Relaxed structures: P42/mnm MoO2(100) on P63/mmc Ti3Al(10-10)

4 cells of MoO2(100) on 2 of Ti3Al(10-10), with [01-1] along [1-210]; the film is strained by +3.2% and −3.2% in the plane and +0.1% along its normal. The learned potential PET-MAD placed the film on the substrate, for up to three pairs of terminations. DFT then relaxed up to 6 Å on each side of the interface, with the rest of the substrate held and the rest of the film rigid, and the same atoms of each slab alone.

The interface (12 Al, 20 Mo, 40 O and 36 Ti atoms), relaxed in r2SCAN+rVV10:
108
Lattice="0 5.7405 0 -9.2475 0 0 0 0 40.32" pbc="T T F"
Ti -5.784 1.369 7.154
Ti -1.16 1.369 7.154
Ti -5.783 4.375 7.151
Ti -1.16 4.375 7.151
Al -8.095 2.872 7.811
Al -3.471 2.872 7.811
Ti -8.093 0.001 7.936
Ti -3.469 0.001 7.936
Al -5.783 0.002 9.545
Al -1.159 0.002 9.545
Ti -5.781 2.871 9.453
Ti -1.157 2.871 9.453
Ti -8.093 1.414 10.309
Ti -3.469 1.414 10.309
Ti -8.094 4.33 10.31
Ti -3.47 4.33 10.31
Ti -5.78 1.405 12.008
Ti -1.156 1.405 12.008
Ti -5.78 4.335 12.008
Ti -1.156 4.335 12.008
Al -8.092 0 12.819
Al -3.468 0 12.819
Ti -8.092 2.87 12.853
Ti -3.468 2.87 12.853
Ti -5.78 0 14.441
Ti -1.156 0 14.441
Al -5.78 2.87 14.476
Al -1.156 2.87 14.476
Ti -8.092 1.465 15.287
Ti -3.468 1.465 15.287
Ti -8.092 4.276 15.287
Ti -3.468 4.276 15.287
Ti -5.743 4.317 16.927
Ti -1.191 4.306 16.936
Ti -5.797 1.503 16.974
Ti -1.152 1.512 17.028
Al -8.066 2.965 17.748
Al -3.516 2.912 17.845
Ti -8.072 5.718 17.79
Ti -3.412 0.042 17.947
Al -5.707 0.095 19.322
Ti -1.181 3.006 19.404
Ti -5.778 2.91 19.523
Al -1.141 5.714 19.474
Ti -7.979 1.476 19.974
Ti -3.468 1.49 20.589
Ti -8.034 4.441 20.632
Ti -3.714 4.463 20.563
O -5.688 4.538 20.717
O -9.232 2.653 20.985
O -2.449 3.066 20.983
O -7.597 0.394 21.511
Mo -1.036 4.138 21.944
Mo -5.7 1.022 21.963
Mo -7.783 2.258 22.336
O -3.774 1.596 22.647
O -8.347 4.148 22.831
O -1.147 0.095 22.864
O -6.048 2.711 23.01
Mo -3.007 5.687 23.207
O -1.395 2.814 23.542
O -5.937 5.599 23.563
O -3.809 4.07 23.71
O -8.327 1.217 23.858
Mo -3.096 2.347 24.528
Mo -0.953 1.1 24.586
Mo -5.629 3.915 24.603
Mo -7.689 5.169 24.572
O -4.877 2.155 25.501
O -0.259 5.059 25.484
O -2.651 0.643 25.556
O -7.271 3.5 25.594
O -7.188 0.624 26.049
O -2.578 3.519 26.013
O -0.33 2.124 26.066
O -4.933 4.989 26.056
Mo -5.505 0.922 27.034
Mo -7.817 2.357 27.034
Mo -0.881 3.792 27.034
Mo -3.193 5.227 27.034
O -3.806 1.121 28.116
O -6.118 2.556 28.116
O -8.43 3.991 28.116
O -1.494 5.426 28.116
O -8.412 1.121 28.459
O -1.477 2.556 28.459
O -3.789 3.991 28.459
O -6.1 5.426 28.459
Mo -0.879 0.904 29.453
Mo -3.191 2.339 29.453
Mo -5.503 3.774 29.453
Mo -7.814 5.209 29.453
O -2.564 0.715 30.613
O -4.876 2.15 30.613
O -7.188 3.585 30.613
O -0.252 5.02 30.613
O -7.244 0.655 31.018
O -0.309 2.09 31.018
O -2.621 3.525 31.018
O -4.933 4.96 31.018
Mo -5.499 0.939 31.873
Mo -7.811 2.374 31.873
Mo -0.875 3.809 31.873
Mo -3.187 5.244 31.873
O -4.245 0.37 33.204
O -6.556 1.805 33.204
O -8.868 3.241 33.204
O -1.933 4.676 33.204

The strained slab of P42/mnm MoO2(100) alone (20 Mo and 40 O atoms), relaxed in r2SCAN+rVV10:
60
Lattice="0 5.7405 0 -9.2475 0 0 0 0 25.6" pbc="T T F"
O -4.563 0.02 6.702
O -6.851 1.405 6.707
O -9.187 2.89 6.702
O -2.228 4.275 6.707
Mo -7.815 2.462 7.995
Mo -3.191 5.332 7.995
Mo -5.551 0.939 8.056
Mo -0.927 3.809 8.056
O -3.766 1.376 8.737
O -6.001 2.765 8.715
O -8.389 4.246 8.737
O -1.377 5.635 8.715
O -8.394 1.323 9.309
O -3.77 4.193 9.309
O -1.536 2.61 9.364
O -6.16 5.481 9.364
Mo -0.796 0.915 10.399
Mo -3.335 2.525 10.403
Mo -5.42 3.785 10.399
Mo -7.959 5.396 10.403
O -2.599 0.796 11.328
O -7.222 3.666 11.328
O -4.968 2.142 11.418
O -0.345 5.012 11.418
O -7.26 0.76 11.804
O -0.288 2.158 11.789
O -2.636 3.63 11.804
O -4.912 5.028 11.789
Mo -5.534 0.966 12.836
Mo -7.846 2.401 12.836
Mo -0.91 3.836 12.836
Mo -3.222 5.271 12.836
O -3.835 1.165 13.917
O -6.147 2.6 13.917
O -8.459 4.036 13.917
O -1.523 5.471 13.917
O -8.441 1.165 14.261
O -1.506 2.6 14.261
O -3.818 4.035 14.261
O -6.13 5.47 14.261
Mo -0.908 0.948 15.255
Mo -3.22 2.383 15.255
Mo -5.532 3.818 15.255
Mo -7.844 5.254 15.255
O -2.593 0.759 16.415
O -4.905 2.194 16.415
O -7.217 3.629 16.415
O -0.281 5.064 16.415
O -7.274 0.699 16.82
O -0.338 2.134 16.82
O -2.65 3.569 16.82
O -4.962 5.004 16.82
Mo -5.528 0.983 17.675
Mo -7.84 2.418 17.675
Mo -0.905 3.853 17.675
Mo -3.217 5.288 17.675
O -4.274 0.414 19.006
O -6.586 1.85 19.006
O -8.898 3.285 19.006
O -1.962 4.72 19.006

The interface (12 Al, 20 Mo, 40 O and 36 Ti atoms), relaxed in r2SCAN+rVV10:
108
Lattice="0 5.7405 0 -9.2475 0 0 0 0 40.32" pbc="T T F"
Ti -5.781 0.005 7.066
Ti -1.157 0.005 7.066
Al -5.782 2.874 7.105
Al -1.158 2.874 7.105
Ti -8.093 1.465 7.919
Ti -3.47 1.465 7.919
Ti -8.086 4.28 7.919
Ti -3.463 4.28 7.919
Ti -5.782 1.438 9.555
Ti -1.159 1.438 9.555
Ti -5.779 4.302 9.557
Ti -1.155 4.302 9.557
Ti -8.091 0.003 10.414
Ti -3.468 0.003 10.414
Al -8.096 2.872 10.388
Al -3.472 2.872 10.388
Al -5.78 0 12.033
Al -1.156 0 12.033
Ti -5.78 2.87 11.999
Ti -1.156 2.87 11.999
Ti -8.092 1.405 12.844
Ti -3.468 1.405 12.844
Ti -8.092 4.335 12.844
Ti -3.468 4.335 12.844
Ti -5.78 1.405 14.536
Ti -1.156 1.405 14.536
Ti -5.78 4.335 14.536
Ti -1.156 4.335 14.536
Al -8.092 0 15.347
Al -3.468 0 15.347
Ti -8.092 2.87 15.382
Ti -3.468 2.87 15.382
Al -5.721 2.833 16.977
Ti -5.791 5.699 17.003
Ti -1.098 5.709 17.018
Al -1.198 2.852 17.108
Ti -3.467 1.44 17.651
Ti -8.069 4.121 17.729
Ti -8.032 1.558 17.81
Ti -3.469 4.464 17.813
Ti -1.344 1.105 19.603
Ti -5.864 3.647 19.584
Ti -5.325 0.683 19.681
Ti -1.202 4.112 19.738
Ti -8.076 5.453 19.764
Al -3.431 2.796 19.909
Al -8.226 2.393 20.384
O -8.889 4.027 21.095
O -1.854 5.555 21.14
O -6.638 2.711 21.229
O -4.389 0.786 21.372
Ti -3.633 4.8 21.773
Mo -2.51 1.688 22.064
Mo -0.014 0.042 22.227
Mo -4.787 2.638 22.161
Mo -7.137 4.582 22.17
O -0.696 1.744 23.101
O -3.087 3.292 23.119
O -5.287 4.561 23.059
O -7.633 0.441 23.24
O -3.017 0.261 23.454
O -7.598 3.286 23.607
O -0.748 4.522 23.64
O -5.353 1.636 23.831
Mo -0.01 2.882 24.629
Mo -7.142 1.648 24.697
Mo -2.497 4.488 24.695
Mo -4.618 5.725 24.698
O -1.788 2.767 25.645
O -8.774 1.274 25.734
O -4.123 4.106 25.747
O -6.381 5.625 25.669
O -4.08 1.24 26.095
O -6.45 2.748 26.127
O -8.72 4.141 26.082
O -1.812 5.618 26.083
Mo -0.095 0.072 27.125
Mo -2.407 1.507 27.125
Mo -4.719 2.942 27.125
Mo -7.03 4.377 27.125
O -7.644 0.271 28.206
O -0.708 1.706 28.206
O -3.02 3.141 28.206
O -5.332 4.577 28.206
O -3.002 0.271 28.55
O -5.314 1.706 28.55
O -7.626 3.141 28.55
O -0.69 4.576 28.55
Mo -4.716 0.054 29.544
Mo -7.028 1.489 29.544
Mo -0.092 2.924 29.544
Mo -2.404 4.359 29.544
O -8.713 1.3 30.704
O -1.778 2.735 30.704
O -4.089 4.17 30.704
O -6.401 5.605 30.704
O -4.146 1.24 31.109
O -6.458 2.675 31.109
O -8.77 4.11 31.109
O -1.834 5.545 31.109
Mo -0.089 0.089 31.964
Mo -2.401 1.524 31.964
Mo -4.713 2.959 31.964
Mo -7.025 4.394 31.964
O -1.146 0.956 33.295
O -3.458 2.391 33.295
O -5.77 3.826 33.295
O -8.082 5.261 33.295
